Relaxed surfaces of ZnAgInTe3 (I-42d)

Miller indices refer to the conventional cell with roughly a = 6.3 Å, c = 38.3 Å. A slab's termination, or an adsorbate's site, needn't be the most stable one. Unless it was free, the lattice is the bulk crystal's, which may come from another functional.

A (110) slab (12 Ag, 12 In, 36 Te and 12 Zn atoms), relaxed in r2SCAN:
72
Lattice="8.9944 0 0 -4.4972 19.0719 0 0 0 25.7357" pbc="T T F"
Te 4.471 4.85 6.684
Te -0.016 10.751 6.799
Te 0.025 4.987 7.175
Te 4.5 10.906 7.209
Te -0.022 17.63 7.207
Te 4.484 17.694 7.159
In 6.638 3.703 7.795
Ag 2.353 3.645 7.861
Zn -2.136 9.8 7.913
Zn 2.126 9.844 7.885
Ag 2.27 16.326 7.933
In -2.299 16.331 7.994
Ag 4.507 6.065 9.145
Ag 0.082 12.107 9.182
Zn 8.973 0.003 9.391
Zn -0.015 19.064 9.395
Te 2.237 1.474 9.518
Te 6.717 1.481 9.455
In 4.478 12.548 9.485
Te -2.096 14.007 9.469
Te 2.132 14.089 9.48
In 0.066 6.407 9.584
Te 6.67 7.903 9.697
Te 2.395 7.958 9.653
Ag -2.236 15.898 11.531
Te 4.492 17.536 11.611
Te -0.005 17.574 11.63
Ag 6.735 3.099 11.724
Te 4.495 4.753 11.667
Te -0.009 10.864 11.702
In 2.225 15.842 11.711
In 2.228 3.089 11.829
Te 4.518 10.935 11.817
Te -0.035 4.765 11.88
Zn 6.727 9.418 11.882
Zn 2.284 9.451 11.863
Te 6.767 1.399 13.919
In -0.02 12.625 13.907
Te -2.284 14.301 13.855
Zn 0.035 18.987 13.873
Zn 4.478 18.954 13.854
Te 2.239 1.328 14.034
In 4.474 6.306 14.025
Ag 4.487 12.635 14.011
Te 2.244 8.038 14.106
Te 6.741 8 14.125
Te 2.246 14.289 14.069
Ag 0.013 6.362 14.205
Te 4.422 17.439 16.039
Te 0.146 17.494 16.083
Te -0.012 11.01 16.217
In -2.183 15.943 16.151
In 6.727 3.012 16.251
Te 0.152 4.471 16.267
Te 4.381 4.553 16.255
Zn 2.233 9.528 16.34
Zn 6.724 9.539 16.345
Te 4.469 11.017 16.281
Ag 2.331 2.571 16.554
Ag 2.259 15.601 16.591
In -0.05 6.795 17.742
Zn 0.112 0.264 17.823
Ag 4.518 6.79 17.803
Zn 4.375 0.308 17.851
Ag 0.104 13.181 17.874
In 4.389 13.239 17.941
Te 6.748 1.37 18.527
Te 2.227 8.094 18.529
Te 6.732 8.158 18.576
Te -2.224 14.523 18.561
Te 2.233 1.215 18.937
Te 2.223 14.386 19.052

A (105) slab (12 Ag, 12 In, 36 Te and 12 Zn atoms), relaxed in r2SCAN with the first 30 atoms held:
72
Lattice="6.36 0 0 -3.18 24.8304 0 0 0 28.8655" pbc="T T F"
Zn 3.18 12.613 11.607
Te 4.765 10.483 11.895
Ag 3.18 8.22 12.085
Te 4.704 5.896 12.217
Ag 3.18 3.572 12.35
Te 4.765 1.309 12.539
Zn 0 24.01 12.828
Te 1.585 21.881 13.116
In 0 19.558 13.257
Te 1.59 17.251 13.489
Ag 0 14.969 13.571
Te 1.595 12.712 13.753
Zn 0 10.576 14.049
Te 1.595 8.441 14.345
In 0 6.124 14.478
Te 1.656 3.86 14.66
In 0 1.595 14.842
Te -1.585 24.109 14.975
Zn 3.18 21.973 15.27
Te -1.585 19.837 15.567
Ag 3.18 17.581 15.749
Te -1.59 15.299 15.831
In 3.18 12.992 16.063
Te 4.765 10.669 16.204
Zn 3.18 8.54 16.492
Te 4.765 6.41 16.78
Ag 3.18 4.148 16.97
Te 4.704 1.823 17.102
Ag 0 24.329 17.235
Te 1.585 22.067 17.424
Te -1.179 9.975 6.961
Te 4.775 5.33 7.607
Ag 3.31 11.507 7.926
Ag 3.743 7.876 7.964
Te 1.701 21.397 8.055
Te 4.946 1.117 8.171
Zn 3.607 3.311 8.673
Te 1.65 16.849 8.759
In 0.497 23.616 8.974
Ag 0.498 19.298 9.289
In -0.119 10.179 9.502
Te 1.516 12.556 9.541
Te 1.654 7.986 9.763
Zn 0.345 14.928 9.795
In -0.052 5.754 9.881
Te 1.516 3.379 10.166
Zn 0.042 1.19 10.399
Ag 2.769 21.627 10.585
Te -1.638 23.812 10.729
Te -1.662 19.514 10.967
In 3.12 17.19 11.105
Te -1.688 14.817 11.374
Zn 0.008 19.912 17.726
Te 1.51 17.753 17.927
In -0.054 15.377 18.216
Te 1.528 13.064 18.363
Te 1.546 8.755 18.591
Ag -0.392 10.944 18.726
Zn 0.045 6.546 18.918
Te 1.495 4.361 19.146
In -2.62 22.402 19.128
In -0.048 1.962 19.45
Zn 3.604 17.824 19.438
Te -1.309 24.695 19.806
Ag 3.693 13.329 20.039
Te -1.418 20.038 19.965
In 3.68 8.96 20.348
Te -1.558 15.817 20.511
Zn 3.638 4.416 20.603
Te 4.942 6.619 21.139
Te 4.877 11.198 21.245
Te 4.501 2.201 21.491

A (106) slab (20 Ag, 20 In, 60 Te and 20 Zn atoms), relaxed in r2SCAN:
120
Lattice="6.36 0 0 0 53.9551 0 0 0 23.5959" pbc="T T F"
Te 4.536 31.307 6.755
Te 4.572 44.863 6.813
Te 4.791 8.929 6.939
Te 4.786 22.468 6.927
Te 4.811 35.968 6.926
Te 4.867 40.695 7.042
Te 4.728 49.455 7.044
Te 4.988 27.174 7.064
Te 4.735 17.614 7.18
Te 4.738 4.221 7.335
Te 4.917 13.427 7.517
Te 4.857 0.011 7.594
Ag 3.643 38.341 7.629
Ag 3.704 20.102 7.66
Ag 3.696 24.847 7.666
In 3.499 33.626 7.698
Zn 3.535 29.103 7.817
Zn 3.48 42.703 7.793
Ag 3.635 6.694 7.942
In 3.633 11.051 8.146
Zn 3.543 15.56 8.162
In 3.752 47.07 8.223
Zn 3.501 2.197 8.284
In 3.6 51.625 8.304
Ag 6.064 31.348 9.064
In 6.217 22.506 9.258
Zn 6.229 26.907 9.328
In 6.308 36.118 9.297
Te 1.49 38.455 9.333
Zn 6.162 40.553 9.278
Te 1.336 42.79 9.313
Ag 5.916 45.09 9.251
Te 1.559 20.224 9.384
Te 1.535 24.818 9.385
Te 1.446 29.17 9.356
Te 1.35 33.67 9.433
Ag 5.886 9.042 9.468
In 6.284 17.938 9.469
Te 1.431 6.847 9.584
Te 1.348 47.269 9.645
Ag 5.944 49.541 9.567
In 6.227 4.532 9.67
Te 1.504 15.565 9.723
Te 1.447 2.123 9.828
Zn 6.35 13.382 9.763
Zn 6.308 53.924 9.834
Te 1.49 11.148 9.899
Te 1.432 51.675 9.995
Zn 3.068 38.298 11.446
Zn 3.074 24.75 11.524
Ag 3.181 20.325 11.642
Te 4.693 26.899 11.597
Te 4.692 31.475 11.551
Ag 3.167 33.779 11.567
Te 4.674 36.147 11.622
Te 4.642 40.466 11.556
In 2.917 42.723 11.607
Te 4.728 22.646 11.694
In 3.021 29.163 11.679
Te 4.686 17.984 11.798
Te 4.657 44.962 11.798
In 3.021 6.805 11.917
Te 4.728 13.322 11.902
Ag 3.167 2.189 12.029
Te 4.692 4.493 12.045
Te 4.693 9.069 11.999
Ag 3.181 15.643 11.954
In 2.917 47.201 11.989
Te 4.642 49.457 12.04
Te 4.674 53.777 11.974
Zn 3.074 11.218 12.071
Zn 3.068 51.625 12.15
Te 1.432 38.248 13.601
Te 1.49 24.82 13.696
Zn 6.35 22.586 13.833
Te 1.447 33.845 13.768
Zn 6.308 35.999 13.762
Te 1.504 20.403 13.873
In 6.227 31.436 13.926
Te 1.431 29.121 14.012
Ag 5.944 40.382 14.028
Te 1.348 42.654 13.951
In 6.284 18.03 14.127
Ag 5.886 26.927 14.128
Te 1.35 2.298 14.163
Te 1.446 6.799 14.24
Te 1.535 11.151 14.211
Te 1.559 15.744 14.212
Zn 6.229 9.061 14.268
In 6.217 13.462 14.337
Ag 5.916 44.834 14.344
Te 1.336 47.133 14.283
Zn 6.162 49.37 14.318
Te 1.49 51.468 14.263
In 6.308 53.805 14.299
Ag 6.064 4.62 14.532
Zn 3.501 33.771 15.312
In 3.6 38.298 15.292
Zn 3.543 20.408 15.434
In 3.633 24.917 15.45
In 3.752 42.853 15.373
Ag 3.635 29.274 15.654
Zn 3.535 6.865 15.778
Zn 3.48 47.221 15.803
In 3.499 2.342 15.897
Ag 3.696 11.121 15.93
Ag 3.704 15.866 15.936
Te 4.857 35.958 16.002
Ag 3.643 51.582 15.967
Te 4.917 22.541 16.079
Te 4.738 31.747 16.261
Te 4.735 18.354 16.416
Te 4.988 8.795 16.532
Te 4.728 40.468 16.552
Te 4.867 49.229 16.554
Te 4.811 0 16.67
Te 4.786 13.5 16.669
Te 4.791 27.039 16.657
Te 4.536 4.661 16.841
Te 4.572 45.06 16.783

A (001) slab (4 Ag, 4 In, 12 Te and 4 Zn atoms), relaxed in r2SCAN with the first 14 atoms held:
24
Lattice="6.36 0 0 0 6.36 0 0 0 33.4719" pbc="T T F"
Te 4.77 1.524 11.968
Te 1.59 4.836 11.968
In 0 3.18 13.591
Ag 3.18 0 13.669
Te 1.585 1.585 15.285
Te 4.775 4.775 15.285
Zn 0 0 16.736
Zn 3.18 3.18 16.736
Te 4.775 1.585 18.187
Te 1.585 4.775 18.187
Ag 0 3.18 19.803
In 3.18 0 19.881
Te 1.524 1.59 21.504
Te 4.836 4.77 21.504
Te 1.786 1.489 8.582
Te 4.574 4.871 8.582
Zn 0 3.18 8.668
Ag 0 0 10.183
In 3.18 3.18 10.366
In 3.18 3.18 23.105
Ag 0 0 23.284
Te 4.584 1.494 24.892
Zn 0 3.18 24.894
Te 1.776 4.866 24.892
